Relaxed crystal structures

Ga2GeO5 (R-3m), relaxed in r2SCAN:
{"group": "R-3m", "cell": {"a": 2.938, "c": 39.562}, "sites": [["Ga", "6c", 0, 0, 0.1312], ["Ge", "3a", 0, 0, 0], ["O", "3b", 0, 0, 0.5], ["O", "6c", 0, 0, 0.221], ["O", "6c", 0, 0, 0.3098]]}

Ga2GeO5 (Pnnm), relaxed in r2SCAN:
{"group": "Pnnm", "cell": {"a": 7.958, "b": 8.524, "c": 5.772}, "sites": [["Ge", "4e", 0, 0, 0.2453], ["Ga", "4g", 0.3617, 0.1165, 0.5], ["Ga", "4g", 0.2418, 0.2404, 0], ["O", "4g", 0.4248, 0.3709, 0.5], ["O", "4g", 0.4308, 0.3711, 0], ["O", "4g", 0.091, 0.3939, 0], ["O", "8h", 0.2152, 0.1123, 0.2507]]}

GaAlGeO5 (Pnnm), relaxed in r2SCAN:
{"group": "Pnnm", "cell": {"a": 7.86, "b": 8.376, "c": 5.725}, "sites": [["Ge", "4e", 0, 0, 0.2461], ["Ga", "4g", 0.3622, 0.1192, 0.5], ["Al", "4g", 0.2401, 0.2422, 0], ["O", "4g", 0.4214, 0.3703, 0.5], ["O", "4g", 0.4266, 0.3682, 0], ["O", "4g", 0.0948, 0.3925, 0], ["O", "8h", 0.2156, 0.119, 0.2456]]}

Ga2GeO5 (P2/m), relaxed in r2SCAN:
{"group": "P2/m", "cell": {"a": 10.14, "b": 2.973, "c": 22.612, "beta": 99.9}, "sites": [["Ga", "2m", 0.2989, 0, 0.043], ["Ga", "2n", 0.6081, 0.5, 0.0753], ["Ga", "2n", 0.3876, 0.5, 0.1648], ["Ga", "2m", 0.0781, 0, 0.1317], ["Ga", "2m", 0.074, 0, 0.3718], ["Ga", "2n", 0.9851, 0.5, 0.2498], ["Ga", "2m", 0.2942, 0, 0.2832], ["Ga", "2n", 0.7648, 0.5, 0.3391], ["Ge", "1b", 0, 0.5, 0], ["Ge", "2m", 0.6864, 0, 0.2072], ["Ge", "2n", 0.3755, 0.5, 0.4138], ["Ge", "2m", 0.6837, 0, 0.4574], ["Ge", "1f", 0, 0.5, 0.5], ["O", "2n", 0.181, 0.5, 0.0247], ["O", "2m", 0.5052, 0, 0.1831], ["O", "2m", 0.2624, 0, 0.1315], ["O", "2n", 0.4242, 0.5, 0.0762], ["O", "2m", 0.9858, 0, 0.054], ["O", "2n", 0.6999, 0.5, 0.1531], ["O", "2m", 0.6449, 0, 0.0352], ["O", "2n", 0.0412, 0.5, 0.1717], ["O", "2n", 0.1938, 0.5, 0.3871], ["O", "2m", 0.8674, 0, 0.2314], ["O", "2n", 0.9474, 0.5, 0.3382], ["O", "2m", 0.11, 0, 0.2829], ["O", "2m", 0.3926, 0, 0.3604], ["O", "2n", 0.673, 0.5, 0.2613], ["O", "2n", 0.3314, 0.5, 0.2431], ["O", "2m", 0.7169, 0, 0.3768], ["O", "2n", 0.5646, 0.5, 0.4366], ["O", "2m", 0.3608, 0, 0.4656], ["O", "2n", 0.8044, 0.5, 0.475], ["O", "2m", 0.0132, 0, 0.4482]]}
